Relaxed structures from a DFT study of these cases:
- cleavage on the (111) plane of Ag (Fm-3m)
- the (111) surface of Ag (Fm-3m); cut between atomic planes 2.37 Å apart

They can include metastable forms, forms that only their symmetry keeps from distorting, and reference structures, such as a clean host or a free molecule. Many lattices were held, and may come from another functional. Learned potentials proposed many of the starting structures, and made any amorphous part.

A slab (7 Ag atoms), relaxed in r2SCAN with the first atom held:
7
Lattice="2.9034 0 0 1.4517 2.5144 0 0 0 26.7" pbc="T T F"
Ag 1.451 0.839 13.363
Ag 1.451 0.853 6.285
Ag 2.903 1.689 8.642
Ag 2.903 0.007 10.996
Ag 2.903 1.672 15.73
Ag 1.451 2.505 18.084
Ag 1.451 0.826 20.44
